Relaxed structures: C2/m SrBi2O4(100) on I-42d CuInSe2(101)

3 cells of SrBi2O4(100) on 2 of CuInSe2(101), with [001] along [010]; the film is strained by −0.3% and −4.1% in the plane and +1.7% along its normal. The learned potential PET-MAD placed the film on the substrate, for up to three pairs of terminations. DFT then relaxed up to 6 Å on each side of the interface, with the rest of the substrate held and the rest of the film rigid, and the same atoms of each slab alone.

The interface (24 Bi, 20 Cu, 20 In, 48 O, 40 Se and 12 Sr atoms), relaxed in r2SCAN+rVV10:
164
Lattice="5.7861 0 0 0 12.9748 0 0 0 57.6" pbc="T T F"
Se 1.609 2.059 6.892
Se 4.502 8.546 6.892
Cu 0.001 0.68 7.666
Cu 2.894 7.167 7.666
Cu 0.295 3.376 8.26
Cu 3.188 9.863 8.26
Se 1.304 5.729 8.439
Se 4.197 12.217 8.439
In 2.775 1.387 9.084
In 5.669 7.874 9.084
Se 4.431 3.284 9.898
Se 1.538 9.772 9.898
In 2.871 5.309 10.488
In 5.764 11.796 10.488
Se 1.455 0.802 11.29
Se 4.348 7.289 11.29
Cu 0 2.654 11.782
Cu 2.893 9.141 11.782
Se 1.272 4.598 12.429
Se 4.165 11.085 12.429
Cu 2.893 0.055 13.076
Cu 0 6.542 13.076
Se 4.34 1.922 13.567
Se 1.446 8.409 13.567
In 2.893 3.944 14.371
In 0 10.431 14.371
Se 4.514 5.888 15.018
Se 1.621 12.376 15.018
In 0 1.345 15.666
In 2.893 7.833 15.666
Se 1.446 3.368 16.47
Se 4.34 9.855 16.47
Cu 0 5.234 16.96
Cu 2.893 11.721 16.96
Se 4.165 0.691 17.608
Se 1.272 7.178 17.608
Cu 2.893 2.635 18.255
Cu 0 9.123 18.255
Se 4.34 4.502 18.746
Se 1.446 10.989 18.746
In 0 0.037 19.55
In 2.893 6.524 19.55
Se 1.621 1.981 20.197
Se 4.514 8.469 20.197
In 0 3.926 20.845
In 2.893 10.413 20.845
Se 1.446 5.948 21.648
Se 4.34 12.435 21.648
Cu 2.893 1.327 22.139
Cu 0 7.814 22.139
Se 4.165 3.271 22.787
Se 1.272 9.759 22.787
Cu 2.893 5.216 23.434
Cu 0 11.703 23.434
Se 1.446 0.595 23.925
Se 4.34 7.082 23.925
In 0 2.617 24.729
In 2.893 9.104 24.729
Se 1.621 4.561 25.376
Se 4.514 11.049 25.376
In 2.893 0.018 26.023
In 0 6.506 26.023
Se 4.347 2.028 26.823
Se 1.441 8.522 26.847
Cu 2.955 3.933 27.317
Cu 5.734 10.359 27.378
Se 1.248 12.341 27.914
Se 4.155 5.913 27.977
Cu 5.664 1.223 28.705
Cu 2.749 7.792 28.749
Se 1.327 3.194 28.94
Se 4.336 9.569 29.198
In 0.18 5.425 29.811
In 2.865 11.615 29.825
In 3.415 2.72 30.303
Se 4.533 0.488 30.686
Se 1.638 7.258 30.826
In 5.662 9.146 31.465
Se 4.61 4.421 31.728
Se 1.254 11.309 31.762
O 4.935 8.951 33.422
Bi 2.688 9.071 33.997
Bi 2.768 0.367 34.146
Bi 2.668 4.748 34.231
O 3.336 6.954 34.539
O 3.441 11.105 34.542
O 3.286 2.548 34.557
O 4.824 0.391 34.729
Bi 5.465 6.768 34.657
Bi 5.451 2.605 34.771
Bi 5.562 11.322 34.771
O 4.676 4.738 34.978
O 1.875 0.29 35.984
O 1.992 9.089 35.956
O 1.825 4.765 36.087
O 5.335 7.08 36.647
O 5.331 2.535 36.777
O 5.321 11.15 36.77
Sr 2.916 6.935 37.215
Sr 2.921 11.189 37.235
Sr 2.905 2.578 37.271
Sr 0.207 0.392 37.906
Sr 0.176 4.765 37.89
Sr 0.255 9.071 37.934
O 3.576 0.407 38.466
O 3.577 4.748 38.468
O 3.591 9.05 38.473
O 1.161 2.585 39.056
O 1.161 6.91 39.056
O 1.161 11.235 39.056
Bi 3.491 0.4 40.487
Bi 3.491 4.725 40.487
Bi 3.491 9.05 40.487
O 5.644 0.415 40.679
O 4.163 2.568 40.687
O 5.644 4.74 40.679
O 4.163 6.893 40.687
O 5.644 9.065 40.679
O 4.163 11.218 40.687
Bi 0.49 2.584 40.983
Bi 0.49 6.909 40.983
Bi 0.49 11.234 40.983
Bi 3.251 2.573 43.9
Bi 3.251 6.898 43.9
Bi 3.251 11.223 43.9
O 3.886 0.412 44.204
O 5.364 2.585 44.198
O 3.886 4.737 44.204
O 5.364 6.91 44.198
O 3.886 9.062 44.204
O 5.364 11.235 44.198
Bi 0.251 0.435 44.393
Bi 0.251 4.76 44.393
Bi 0.251 9.085 44.393
O 2.581 2.573 45.826
O 2.581 6.898 45.826
O 2.581 11.223 45.826
O 0.145 0.429 46.412
O 0.145 4.754 46.412
O 0.145 9.079 46.412
Sr 3.523 0.419 46.989
Sr 3.523 4.744 46.989
Sr 3.523 9.068 46.989
Sr 0.826 2.585 47.617
Sr 0.826 6.91 47.617
Sr 0.826 11.235 47.617
O 4.203 2.583 48.171
O 4.203 6.908 48.171
O 4.203 11.233 48.171
O 1.8 0.422 48.809
O 1.8 4.747 48.809
O 1.8 9.072 48.809
Bi 4.082 2.587 50.184
Bi 4.082 6.912 50.184
Bi 4.082 11.237 50.184
O 4.757 0.423 50.324
O 4.757 4.748 50.324
O 4.757 9.073 50.324
O 0.45 2.585 50.37
O 0.45 6.91 50.37
O 0.45 11.235 50.37
Bi 1.065 0.422 50.703
Bi 1.065 4.747 50.703
Bi 1.065 9.072 50.703

The strained slab of C2/m SrBi2O4(100) alone (24 Bi, 48 O and 12 Sr atoms), relaxed in r2SCAN+rVV10:
84
Lattice="5.7861 0 0 0 12.9748 0 0 0 30.24" pbc="T T F"
Bi 2.706 0.419 6.844
Bi 2.705 4.744 6.844
Bi 2.705 9.069 6.844
O 3.302 2.582 7.201
O 3.302 6.907 7.201
O 3.301 11.231 7.201
O 4.786 0.42 7.253
O 4.786 4.744 7.254
O 4.786 9.069 7.253
Bi 5.463 2.582 7.401
Bi 5.463 6.907 7.401
Bi 5.463 11.232 7.401
O 1.927 0.419 8.721
O 1.927 4.744 8.721
O 1.927 9.069 8.721
O 5.327 2.583 9.405
O 5.327 6.908 9.405
O 5.327 11.233 9.405
Sr 2.914 2.581 9.934
Sr 2.914 6.906 9.934
Sr 2.914 11.23 9.934
Sr 0.213 0.422 10.578
Sr 0.213 4.747 10.578
Sr 0.213 9.072 10.578
O 3.591 0.415 11.149
O 3.591 4.74 11.149
O 3.591 9.065 11.149
O 1.163 2.591 11.735
O 1.163 6.915 11.735
O 1.163 11.24 11.735
Bi 3.494 0.406 13.166
Bi 3.494 4.73 13.166
Bi 3.494 9.055 13.166
O 5.646 0.421 13.358
O 4.166 2.574 13.366
O 5.646 4.746 13.358
O 4.166 6.899 13.366
O 5.646 9.07 13.358
O 4.166 11.224 13.366
Bi 0.493 2.589 13.662
Bi 0.493 6.914 13.662
Bi 0.493 11.239 13.662
Bi 3.253 2.579 16.579
Bi 3.253 6.904 16.579
Bi 3.253 11.228 16.579
O 3.889 0.417 16.883
O 5.367 2.591 16.877
O 3.889 4.742 16.883
O 5.367 6.916 16.877
O 3.889 9.067 16.883
O 5.367 11.241 16.877
Bi 0.254 0.44 17.072
Bi 0.254 4.765 17.072
Bi 0.254 9.09 17.072
O 2.583 2.578 18.505
O 2.583 6.903 18.505
O 2.583 11.228 18.505
O 0.148 0.435 19.091
O 0.148 4.76 19.091
O 0.148 9.085 19.091
Sr 3.526 0.424 19.668
Sr 3.526 4.749 19.668
Sr 3.526 9.074 19.668
Sr 0.828 2.59 20.296
Sr 0.828 6.915 20.296
Sr 0.828 11.24 20.296
O 4.206 2.588 20.85
O 4.206 6.913 20.85
O 4.206 11.238 20.85
O 1.802 0.427 21.488
O 1.802 4.752 21.488
O 1.802 9.077 21.488
Bi 4.084 2.592 22.863
Bi 4.084 6.917 22.863
Bi 4.084 11.242 22.863
O 4.76 0.428 23.003
O 0.453 2.591 23.05
O 4.76 4.753 23.003
O 0.453 6.915 23.05
O 4.76 9.078 23.003
O 0.453 11.24 23.05
Bi 1.067 0.428 23.382
Bi 1.067 4.753 23.382
Bi 1.067 9.078 23.382

The interface (24 Bi, 20 Cu, 20 In, 48 O, 40 Se and 12 Sr atoms), relaxed in r2SCAN+rVV10:
164
Lattice="5.7861 0 0 0 12.9748 0 0 0 57.6" pbc="T T F"
Se 1.385 5.8 6.896
Se 4.278 12.288 6.896
Se 4.601 3.359 8.064
Se 1.708 9.846 8.064
In 3.33 1.174 8.272
In 0.437 7.661 8.272
In 2.916 5.156 8.838
In 0.023 11.643 8.838
Se 1.32 0.78 9.799
Se 4.214 7.267 9.799
Cu 5.642 2.715 10.121
Cu 2.749 9.202 10.121
Se 1.292 4.567 10.834
Se 4.185 11.055 10.834
Cu 2.911 0.029 11.463
Cu 0.018 6.517 11.463
Se 4.328 1.921 11.99
Se 1.435 8.408 11.99
In 2.893 3.944 12.785
In 0 10.431 12.785
Se 4.514 5.888 13.432
Se 1.621 12.376 13.432
In 0 1.345 14.08
In 2.893 7.833 14.08
Se 1.446 3.368 14.883
Se 4.34 9.855 14.883
Cu 0 5.234 15.374
Cu 2.893 11.721 15.374
Se 4.165 0.691 16.022
Se 1.272 7.178 16.022
Cu 2.893 2.635 16.669
Cu 0 9.123 16.669
Se 4.34 4.502 17.16
Se 1.446 10.989 17.16
In 0 0.037 17.964
In 2.893 6.524 17.964
Se 1.621 1.981 18.611
Se 4.514 8.469 18.611
In 0 3.926 19.259
In 2.893 10.413 19.259
Se 1.446 5.948 20.062
Se 4.34 12.435 20.062
Cu 2.893 1.327 20.553
Cu 0 7.814 20.553
Se 4.165 3.271 21.201
Se 1.272 9.759 21.201
Cu 2.893 5.216 21.848
Cu 0 11.703 21.848
Se 1.446 0.595 22.339
Se 4.34 7.082 22.339
In 0 2.617 23.143
In 2.893 9.104 23.143
Se 1.621 4.561 23.79
Se 4.514 11.049 23.79
In 2.893 0.018 24.437
In 0 6.506 24.437
Se 4.34 2.041 25.241
Se 1.446 8.528 25.241
Cu 2.893 3.907 25.732
Cu 0 10.395 25.732
Se 4.165 5.851 26.379
Se 1.272 12.339 26.379
Cu 0.02 1.314 27.002
Cu 2.88 7.792 27.039
Se 1.454 3.185 27.504
Se 4.325 9.663 27.495
In 5.785 5.183 28.314
In 2.863 11.644 28.343
Se 4.492 0.651 28.903
Se 1.522 7.182 28.944
In 2.901 2.602 29.595
In 5.633 9.1 29.693
Cu 0.412 0.304 30.443
Cu 3.221 6.618 30.436
Se 4.41 4.589 30.482
Se 1.376 11.117 30.45
Se 4.089 8.418 31.619
Se 1.659 1.84 31.664
Cu 0.131 3.611 31.987
Cu 2.468 10.013 32.267
O 0.115 3.853 34.051
Bi 5.292 6.099 34.094
O 1.762 10.342 34.072
Bi 5.308 10.315 34.11
Bi 5.231 1.607 34.18
O 1.58 5.986 34.585
O 0.171 8.215 34.617
O 0.113 12.458 34.579
Bi 2.26 3.811 34.69
Bi 2.255 12.601 34.699
Bi 2.321 8.082 34.754
O 1.425 1.712 34.952
O 4.38 1.779 36.028
O 4.491 5.953 35.98
O 4.574 10.311 36.03
O 2.019 3.914 36.69
O 2.131 12.386 36.699
O 2.124 8.198 36.76
Sr 5.449 3.851 37.27
Sr 5.491 8.175 37.253
Sr 5.485 12.473 37.253
Sr 2.722 1.681 37.856
Sr 2.766 6.005 37.887
Sr 2.811 10.319 37.92
O 0.344 1.679 38.46
O 0.354 6.009 38.464
O 0.372 10.338 38.467
O 3.716 3.834 39.05
O 3.716 8.159 39.05
O 3.716 12.483 39.05
Bi 0.26 1.694 40.481
Bi 0.26 6.019 40.481
Bi 0.26 10.344 40.481
O 2.413 1.679 40.673
O 0.932 3.85 40.681
O 2.413 6.004 40.673
O 0.932 8.175 40.681
O 2.413 10.329 40.673
O 0.932 12.5 40.681
Bi 3.045 3.835 40.977
Bi 3.045 8.16 40.977
Bi 3.045 12.485 40.977
Bi 0.019 3.846 43.894
Bi 0.019 8.171 43.894
Bi 0.019 12.495 43.894
O 0.655 1.682 44.198
O 2.133 3.833 44.192
O 0.655 6.007 44.198
O 2.133 8.158 44.192
O 0.655 10.332 44.198
O 2.133 12.483 44.192
Bi 2.806 1.659 44.387
Bi 2.806 5.984 44.387
Bi 2.806 10.309 44.387
O 5.136 3.846 45.82
O 5.136 8.171 45.82
O 5.136 12.496 45.82
O 2.7 1.665 46.406
O 2.7 5.989 46.406
O 2.7 10.314 46.406
Sr 0.292 1.675 46.983
Sr 0.292 6 46.983
Sr 0.292 10.325 46.983
Sr 3.381 3.834 47.611
Sr 3.381 8.159 47.611
Sr 3.381 12.484 47.611
O 0.972 3.836 48.165
O 0.972 8.161 48.165
O 0.972 12.486 48.165
O 4.354 1.672 48.803
O 4.354 5.997 48.803
O 4.354 10.322 48.803
Bi 0.851 3.832 50.178
Bi 0.851 8.157 50.178
Bi 0.851 12.482 50.178
O 1.526 1.671 50.318
O 1.526 5.996 50.318
O 1.526 10.321 50.318
O 3.005 3.834 50.365
O 3.005 8.159 50.365
O 3.005 12.483 50.365
Bi 3.619 1.671 50.697
Bi 3.619 5.996 50.697
Bi 3.619 10.321 50.697
